Relaxed surfaces of Ba3ZnRu2O9 (P63/mmc)

Miller indices refer to the conventional cell with roughly a = 5.8 Å, c = 14.1 Å. A slab's termination, or an adsorbate's site, needn't be the most stable one. Unless it was free, the lattice is the bulk crystal's, which may come from another functional.

A (10-10) slab with H added as an adsorbate (12 Ba, 1 H, 36 O, 8 Ru and 4 Zn atoms, net moment 1 μB), relaxed in r2SCAN with the first 37 atoms held:
61
Lattice="5.7791 0 0 0 14.1865 0 0 0 25.8097" pbc="T T F"
O 2.89 10.718 6.827
Ba 0 10.893 6.84
O 1.532 8.303 7.226
O 4.247 8.303 7.226
Zn 0 7.307 7.305
O 1.501 12.999 7.701
O 4.278 12.999 7.701
O 0 5.684 8.151
Ru 2.89 9.273 8.184
Ba 2.89 1.104 8.434
Ba 2.89 5.778 8.39
Ru 2.89 11.991 8.351
O 0 1.175 8.47
O 1.56 10.504 9.034
O 4.219 10.504 9.034
O 1.367 3.519 9.243
O 4.412 3.519 9.243
O 2.89 8.157 9.753
Ru 0 2.228 9.935
Ru 0 4.845 9.919
Ba 0 12.987 10.041
O 2.89 12.908 10.089
Ba 0 8.485 10.167
O 1.385 5.947 10.624
O 4.394 5.947 10.624
O 1.408 1.214 10.833
O 4.371 1.214 10.833
O 0 3.659 11.506
Zn 2.89 7.088 11.603
Ba 2.89 10.639 11.648
Ba 2.89 3.546 11.661
Zn 2.89 14.181 11.707
O 0 10.752 11.804
O 1.408 8.308 12.477
O 4.371 8.308 12.477
O 1.385 13.04 12.685
O 4.394 13.04 12.685
Ba 5.777 1.389 13.143
O 2.899 5.812 13.174
Ba 5.766 5.874 13.158
Ru 5.754 9.397 13.329
Ru 5.754 11.931 13.413
O 2.882 1.107 13.564
O 1.351 10.603 14.075
O 4.345 10.684 14.078
O 1.534 3.468 14.256
O 4.181 3.476 14.274
Ba 2.918 8.321 14.83
Ru 2.857 4.97 14.923
Ba 2.862 12.888 14.906
Ru 2.857 2.235 15.123
O 5.642 8.384 15.068
O 5.778 12.815 15.166
H 0.266 7.522 15.276
O 1.439 6.03 15.514
O 4.255 5.97 15.568
Zn 5.74 0.255 16.005
O 1.486 1.28 16.068
O 4.229 1.292 16.091
Ba 5.744 3.855 16.442
O 2.834 3.711 16.46

A (10-10) slab with H added as an adsorbate (12 Ba, 1 H, 36 O, 8 Ru and 4 Zn atoms, net moment 1 μB), relaxed in r2SCAN with the first 37 atoms held:
61
Lattice="5.7791 0 0 0 14.1865 0 0 0 25.8097" pbc="T T F"
O 2.89 10.718 6.827
Ba 0 10.893 6.84
O 1.532 8.303 7.226
O 4.247 8.303 7.226
Zn 0 7.307 7.305
O 1.501 12.999 7.701
O 4.278 12.999 7.701
O 0 5.684 8.151
Ru 2.89 9.273 8.184
Ba 2.89 1.104 8.434
Ba 2.89 5.778 8.39
Ru 2.89 11.991 8.351
O 0 1.175 8.47
O 1.56 10.504 9.034
O 4.219 10.504 9.034
O 1.367 3.519 9.243
O 4.412 3.519 9.243
O 2.89 8.157 9.753
Ru 0 2.228 9.935
Ru 0 4.845 9.919
Ba 0 12.987 10.041
O 2.89 12.908 10.089
Ba 0 8.485 10.167
O 1.385 5.947 10.624
O 4.394 5.947 10.624
O 1.408 1.214 10.833
O 4.371 1.214 10.833
O 0 3.659 11.506
Zn 2.89 7.088 11.603
Ba 2.89 10.639 11.648
Ba 2.89 3.546 11.661
Zn 2.89 14.181 11.707
O 0 10.752 11.804
O 1.408 8.308 12.477
O 4.371 8.308 12.477
O 1.385 13.04 12.685
O 4.394 13.04 12.685
Ba 5.77 1.385 13.146
O 2.814 5.806 13.223
Ba 5.747 5.909 13.254
Ru 0.034 9.414 13.292
Ru 0.018 11.946 13.421
O 2.962 1.067 13.562
O 4.428 10.596 14.076
O 1.425 10.66 14.092
O 4.181 3.483 14.23
O 1.542 3.318 14.351
Ba 2.93 8.186 14.779
Ba 2.935 12.839 14.912
Ru 2.844 4.884 14.963
O 5.772 8.301 14.967
Ru 2.972 2.164 15.137
O 5.745 12.807 15.175
O 1.45 5.889 15.612
O 4.225 5.925 15.592
H 0.116 8.949 15.67
Zn 0.179 0.248 16.021
O 4.571 1.441 15.977
O 1.88 0.939 16.155
O 2.906 3.616 16.496
Ba 5.728 3.867 16.493

A (10-10) slab (12 Ba, 36 O, 8 Ru and 4 Zn atoms), relaxed in HSE06+D4 with the first 37 atoms held:
60
Lattice="5.7791 0 0 0 14.1865 0 0 0 25.8097" pbc="T T F"
O 2.89 10.718 6.827
Ba 0 10.893 6.84
O 1.532 8.303 7.226
O 4.247 8.303 7.226
Zn 0 7.307 7.305
O 1.501 12.999 7.701
O 4.278 12.999 7.701
O 0 5.684 8.151
Ru 2.89 9.273 8.184
Ba 2.89 1.104 8.434
Ba 2.89 5.778 8.39
Ru 2.89 11.991 8.351
O 0 1.175 8.47
O 1.56 10.504 9.034
O 4.219 10.504 9.034
O 1.367 3.519 9.243
O 4.412 3.519 9.243
O 2.89 8.157 9.753
Ru 0 2.228 9.935
Ru 0 4.845 9.919
Ba 0 12.987 10.041
O 2.89 12.908 10.089
Ba 0 8.485 10.167
O 1.385 5.947 10.624
O 4.394 5.947 10.624
O 1.408 1.214 10.833
O 4.371 1.214 10.833
O 0 3.659 11.506
Zn 2.89 7.088 11.603
Ba 2.89 10.639 11.648
Ba 2.89 3.546 11.661
Zn 2.89 14.181 11.707
O 0 10.752 11.804
O 1.408 8.308 12.477
O 4.371 8.308 12.477
O 1.385 13.04 12.685
O 4.394 13.04 12.685
Ba 5.767 1.404 13.123
O 2.812 5.779 13.196
Ba 5.746 5.908 13.235
Ru 0 9.312 13.354
Ru 0 11.968 13.369
O 2.996 1.061 13.561
O 1.335 10.624 14.032
O 4.446 10.621 14.028
O 4.172 3.473 14.2
O 1.565 3.288 14.324
Ba 2.865 8.165 14.831
O 5.777 8.284 14.812
Ru 2.843 4.868 14.916
Ba 2.925 12.819 14.881
Ru 2.989 2.149 15.108
O 5.742 12.827 15.104
O 4.201 5.911 15.541
O 1.454 5.862 15.554
O 4.589 1.464 15.934
Zn 0.188 0.252 15.994
O 1.912 0.915 16.094
O 2.913 3.603 16.439
Ba 5.715 3.887 16.439

A (10-10) slab with H added as an adsorbate (12 Ba, 1 H, 36 O, 8 Ru and 4 Zn atoms, net moment 1 μB), relaxed in HSE06+D4 with the first 37 atoms held:
61
Lattice="5.7791 0 0 0 14.1865 0 0 0 25.8097" pbc="T T F"
O 2.89 10.718 6.827
Ba 0 10.893 6.84
O 1.532 8.303 7.226
O 4.247 8.303 7.226
Zn 0 7.307 7.305
O 1.501 12.999 7.701
O 4.278 12.999 7.701
O 0 5.684 8.151
Ru 2.89 9.273 8.184
Ba 2.89 1.104 8.434
Ba 2.89 5.778 8.39
Ru 2.89 11.991 8.351
O 0 1.175 8.47
O 1.56 10.504 9.034
O 4.219 10.504 9.034
O 1.367 3.519 9.243
O 4.412 3.519 9.243
O 2.89 8.157 9.753
Ru 0 2.228 9.935
Ru 0 4.845 9.919
Ba 0 12.987 10.041
O 2.89 12.908 10.089
Ba 0 8.485 10.167
O 1.385 5.947 10.624
O 4.394 5.947 10.624
O 1.408 1.214 10.833
O 4.371 1.214 10.833
O 0 3.659 11.506
Zn 2.89 7.088 11.603
Ba 2.89 10.639 11.648
Ba 2.89 3.546 11.661
Zn 2.89 14.181 11.707
O 0 10.752 11.804
O 1.408 8.308 12.477
O 4.371 8.308 12.477
O 1.385 13.04 12.685
O 4.394 13.04 12.685
Ba 5.778 1.402 13.112
O 2.903 5.779 13.143
Ba 5.768 5.881 13.128
Ru 5.748 9.377 13.306
Ru 5.754 11.956 13.389
O 2.888 1.104 13.56
O 1.317 10.615 14.034
O 4.372 10.696 14.037
O 1.549 3.45 14.218
O 4.168 3.459 14.243
Ba 2.919 8.309 14.79
Ru 2.857 4.954 14.877
Ba 2.86 12.872 14.865
O 5.649 8.377 15.036
Ru 2.858 2.224 15.091
O 0 12.825 15.121
H 0.248 7.505 15.232
O 4.242 5.948 15.508
O 1.452 6.009 15.45
Zn 5.735 0.26 15.982
O 1.49 1.281 16.012
O 4.221 1.3 16.046
O 2.83 3.702 16.402
Ba 5.749 3.86 16.37
